Relaxed crystal structures

AlWO4 (Immm), relaxed in r2SCAN:
{"group": "Immm", "cell": {"a": 6.321, "b": 6.623, "c": 5.699}, "sites": [["W", "4i", 0, 0, 0.2312], ["Al", "2b", 0, 0.5, 0.5], ["Al", "2d", 0.5, 0, 0.5], ["O", "8m", 0.3017, 0, 0.2448], ["O", "4g", 0, 0.2237, 0], ["O", "4h", 0, 0.1982, 0.5]]}

Pt2AlTaO8 (Imm2), relaxed in r2SCAN:
{"group": "Imm2", "cell": {"a": 6.418, "b": 6.513, "c": 6.089}, "sites": [["Al", "2a", 0, 0, 0], ["Pt", "2a", 0, 0, 0.5053], ["Ta", "2b", 0, 0.5, 0.2372], ["Pt", "2b", 0, 0.5, 0.7525], ["O", "4d", 0, 0.296, 0.006], ["O", "4d", 0, 0.3052, 0.4962], ["O", "4c", 0.1923, 0, 0.7666], ["O", "4c", 0.1881, 0, 0.2404]]}

Pt2AlTaO8 (Immm), relaxed in r2SCAN:
{"group": "Immm", "cell": {"a": 6.422, "b": 6.477, "c": 6.142}, "sites": [["Pt", "4i", 0, 0, 0.2484], ["Ta", "2b", 0, 0.5, 0.5], ["Al", "2d", 0.5, 0, 0.5], ["O", "8m", 0.3112, 0, 0.255], ["O", "4g", 0, 0.2, 0], ["O", "4h", 0, 0.1946, 0.5]]}

AlWO4 (C2/m), relaxed in r2SCAN:
{"group": "C2/m", "cell": {"a": 11.952, "b": 3.813, "c": 6.389, "beta": 107.28}, "sites": [["W", "4i", 0.1085, 0, 0.7304], ["Al", "4i", 0.2014, 0, 0.3196], ["O", "4i", 0.1393, 0, 1.0198], ["O", "4i", 0.2631, 0, 0.6478], ["O", "4i", 0.0608, 0, 0.3753], ["O", "4i", 0.3585, 0, 0.3025]]}

Pt2AlSbO8 (Imm2), relaxed in r2SCAN:
{"group": "Imm2", "cell": {"a": 6.372, "b": 6.444, "c": 6.168}, "sites": [["Al", "2a", 0, 0, 0], ["Pt", "2a", 0, 0, 0.5], ["Sb", "2b", 0, 0.5, 0.2443], ["Pt", "2b", 0, 0.5, 0.753], ["O", "4d", 0, 0.3009, 0.002], ["O", "4d", 0, 0.3073, 0.4976], ["O", "4c", 0.1902, 0, 0.7635], ["O", "4c", 0.1873, 0, 0.2391]]}
